Relaxed point defects in ZrTi7N8 (Fm-3m)

Each is one defect in a periodic cell, named by the atoms that it adds and removes. Nearby atoms may have rearranged, and its site needn't be the most stable one. Unless it was free, the lattice is the bulk crystal's, which may come from another functional.

Br in place of one N atom (BrN47Ti42Zr6), relaxed in r2SCAN:
96
Lattice="8.5689 4.2844 -4.2844 4.2844 -8.5689 -4.2844 -8.5689 4.2844 -4.2844" pbc="T T T"
Ti 6.432 -0.316 -10.715
Ti 2.119 -0.011 -10.7
N 4.278 0 -10.659
Ti 3.965 2.14 -10.709
N 2.039 2.151 -10.72
Ti -2.149 -2.146 -8.886
Zr -4.274 -4.279 -8.559
Ti -0.011 -4.27 -8.564
N 2.096 -4.267 -8.558
N 10.655 -4.277 -8.554
N 0.008 -2.193 -8.569
Ti 6.43 -2.161 -8.556
N 8.559 -2.2 -8.568
Ti 2.166 -2.125 -8.579
N 4.298 -2.093 -8.568
N -2.2 0.002 -8.571
Zr -0.025 -0.008 -8.561
N 2.191 0.002 -8.571
Ti 4.313 0.009 -8.578
N 6.374 -0.002 -8.567
Zr 8.547 0.008 -8.577
Ti 2.119 2.131 -8.558
N 4.278 2.09 -8.569
N -0.011 2.196 -8.572
Ti -0.014 4.287 -8.557
N 2.086 4.27 -8.576
N 0.003 6.374 -8.555
Ti 2.139 6.408 -8.582
Ti 6.432 2.146 -8.252
N 0.009 -4.285 -6.481
N 8.558 -4.282 -6.481
N -4.294 0.001 -6.476
N 4.298 -0.001 -6.476
N 0 4.284 -6.481
Ti 2.164 -4.31 -6.421
N 4.295 -4.287 -6.381
Ti 6.429 -4.273 -6.446
N 2.248 -2.151 -6.418
Br -2.141 -2.141 -6.427
Ti 0.321 -2.14 -6.429
Ti 4.245 -2.144 -6.425
N 6.427 -2.142 -6.426
Ti 8.61 -2.141 -6.428
N 0.008 0 -6.376
Ti 2.166 0.01 -6.444
Ti 6.43 -0.012 -6.408
N 8.559 -0.001 -6.369
Ti -2.149 0.317 -6.423
N 2.142 2.144 -6.426
Ti 4.26 2.138 -6.416
Ti 8.583 2.137 -6.41
Ti -4.299 2.159 -6.425
Ti 0.024 2.153 -6.438
N -2.141 2.255 -6.425
N -4.289 4.3 -6.373
Ti -2.146 4.257 -6.417
Ti 2.147 4.313 -6.436
N 4.288 4.271 -6.374
Ti 6.423 4.298 -6.408
N 2.139 6.314 -6.426
Ti -4.26 6.438 -6.437
N -2.143 6.426 -6.428
Ti -0.025 6.416 -6.422
Ti 4.298 6.41 -6.422
N 6.423 2.142 -6.314
Ti 2.119 -6.426 -4.311
N 4.274 -6.377 -4.286
N 2.191 -4.286 -4.282
Ti 4.309 -4.294 -4.275
N 4.295 -2.188 -4.282
N 0.009 -2.088 -4.284
Ti 2.164 -2.148 -4.259
Ti 6.429 -2.123 -4.296
Zr -4.274 -0.01 -4.29
N -2.089 0.003 -4.282
Ti -0.011 -0.005 -4.299
N 2.096 -0.01 -4.302
Zr 4.295 0.009 -4.28
N 6.481 0.01 -4.274
N -0.005 2.088 -4.3
Ti 2.139 2.133 -4.257
N -4.286 2.195 -4.282
Ti -2.144 2.161 -4.269
N 4.284 2.197 -4.284
Ti 6.431 2.151 -4.313
N -6.373 4.282 -4.288
Zr 0.011 4.28 -4.294
N 2.197 4.274 -4.294
Ti 4.27 4.273 -4.287
N 2.144 2.141 -2.255
N -0.002 -0.002 -2.195
Ti 2.141 -0.016 -2.161
Ti -0.014 2.141 -2.159
Ti 2.119 -4.258 -2.143
N 2.142 -2.14 -2.14
N -2.142 2.14 -2.144
